Relaxed surfaces of AuBe2Cu2 (I4/mmm)

Miller indices refer to the conventional cell with roughly a = 2.8 Å, c = 14.1 Å. A slab's termination, or an adsorbate's site, needn't be the most stable one. Unless it was free, the lattice is the bulk crystal's, which may come from another functional.

A (001) slab (2 Au, 4 Be and 4 Cu atoms), relaxed in RPBE with the first 4 atoms held:
10
Lattice="2.9441 0 0 0 2.9441 0 0 0 26.2984" pbc="T T F"
Be 1.472 1.472 10.845
Au 0 0 12.381
Be 1.472 1.472 13.917
Cu 0 0 15.065
Be 0 0 7.226
Cu 1.472 1.472 8.128
Cu 0 0 9.672
Cu 1.472 1.472 16.498
Be 0 0 17.827
Au 1.472 1.472 19.19

A (001) slab with CO added as an adsorbate (8 Au, 16 Be, 1 C, 16 Cu and 1 O atoms), relaxed in RPBE with the first 28 atoms held:
42
Lattice="5.8881 0 0 0 5.8881 0 0 0 26.2984" pbc="T T F"
Au 1.472 1.472 5.858
Au 4.416 1.472 5.858
Au 1.472 4.416 5.858
Au 4.416 4.416 5.858
Be 0 0 7.222
Be 2.944 0 7.222
Be 0 2.944 7.222
Be 2.944 2.944 7.222
Cu 1.472 1.472 8.55
Cu 4.416 1.472 8.55
Cu 1.472 4.416 8.55
Cu 4.416 4.416 8.55
Cu 0 0 9.984
Cu 2.944 0 9.984
Cu 0 2.944 9.984
Cu 2.944 2.944 9.984
Be 1.472 1.472 11.131
Be 4.416 1.472 11.131
Be 1.472 4.416 11.131
Be 4.416 4.416 11.131
Au 0 0 12.667
Au 2.944 0 12.667
Au 0 2.944 12.667
Au 2.944 2.944 12.667
Be 1.472 1.472 14.203
Be 4.416 1.472 14.203
Be 1.472 4.416 14.203
Be 4.416 4.416 14.203
Cu 2.892 0.047 15.38
Cu 2.989 2.898 15.399
Cu 5.841 2.996 15.38
Cu 0.06 5.827 15.415
Cu 4.528 1.361 16.92
Cu 1.356 1.566 16.934
Cu 1.558 4.331 16.949
Cu 4.321 4.531 16.934
Be 2.829 0.14 17.796
Be 3.074 2.812 17.792
Be 5.749 3.061 17.796
Be 0.118 5.768 18.061
C 0.045 5.841 19.77
O 0.016 5.87 20.923

A (001) slab with CO added as an adsorbate (8 Au, 16 Be, 1 C, 16 Cu and 1 O atoms), relaxed in RPBE with the first 28 atoms held:
42
Lattice="5.8881 0 0 0 5.8881 0 0 0 26.2984" pbc="T T F"
Au 1.472 1.472 5.858
Au 4.416 1.472 5.858
Au 1.472 4.416 5.858
Au 4.416 4.416 5.858
Be 0 0 7.222
Be 2.944 0 7.222
Be 0 2.944 7.222
Be 2.944 2.944 7.222
Cu 1.472 1.472 8.55
Cu 4.416 1.472 8.55
Cu 1.472 4.416 8.55
Cu 4.416 4.416 8.55
Cu 0 0 9.984
Cu 2.944 0 9.984
Cu 0 2.944 9.984
Cu 2.944 2.944 9.984
Be 1.472 1.472 11.131
Be 4.416 1.472 11.131
Be 1.472 4.416 11.131
Be 4.416 4.416 11.131
Au 0 0 12.667
Au 2.944 0 12.667
Au 0 2.944 12.667
Au 2.944 2.944 12.667
Be 1.472 1.472 14.203
Be 4.416 1.472 14.203
Be 1.472 4.416 14.203
Be 4.416 4.416 14.203
Cu 2.942 0.035 15.394
Cu 0.002 0.078 15.388
Cu 2.946 2.923 15.398
Cu 5.885 2.864 15.396
Cu 1.378 4.417 16.836
Cu 4.509 4.426 16.837
Cu 1.479 1.491 17.05
Cu 4.408 1.484 17.05
Be 2.947 3.152 17.743
Be 2.938 5.709 17.769
Be 0.006 5.696 18.094
Be 5.882 3.175 18.184
C 0 1.334 18.758
O 5.885 2.319 19.579

A (001) slab (8 Au, 16 Be and 16 Cu atoms), relaxed in RPBE with the first 28 atoms held:
40
Lattice="5.8881 0 0 0 5.8881 0 0 0 26.2984" pbc="T T F"
Au 1.472 1.472 5.858
Au 4.416 1.472 5.858
Au 1.472 4.416 5.858
Au 4.416 4.416 5.858
Be 0 0 7.222
Be 2.944 0 7.222
Be 0 2.944 7.222
Be 2.944 2.944 7.222
Cu 1.472 1.472 8.55
Cu 4.416 1.472 8.55
Cu 1.472 4.416 8.55
Cu 4.416 4.416 8.55
Cu 0 0 9.984
Cu 2.944 0 9.984
Cu 0 2.944 9.984
Cu 2.944 2.944 9.984
Be 1.472 1.472 11.131
Be 4.416 1.472 11.131
Be 1.472 4.416 11.131
Be 4.416 4.416 11.131
Au 0 0 12.667
Au 2.944 0 12.667
Au 0 2.944 12.667
Au 2.944 2.944 12.667
Be 1.472 1.472 14.203
Be 4.416 1.472 14.203
Be 1.472 4.416 14.203
Be 4.416 4.416 14.203
Cu 2.886 0.059 15.393
Cu 3.002 2.886 15.394
Cu 5.83 3.002 15.393
Cu 0.058 5.83 15.392
Cu 4.538 1.351 16.949
Cu 1.592 4.297 16.95
Cu 1.35 1.592 16.95
Cu 4.296 4.538 16.95
Be 2.796 0.149 17.818
Be 3.092 2.796 17.816
Be 5.74 3.093 17.818
Be 0.148 5.74 17.825
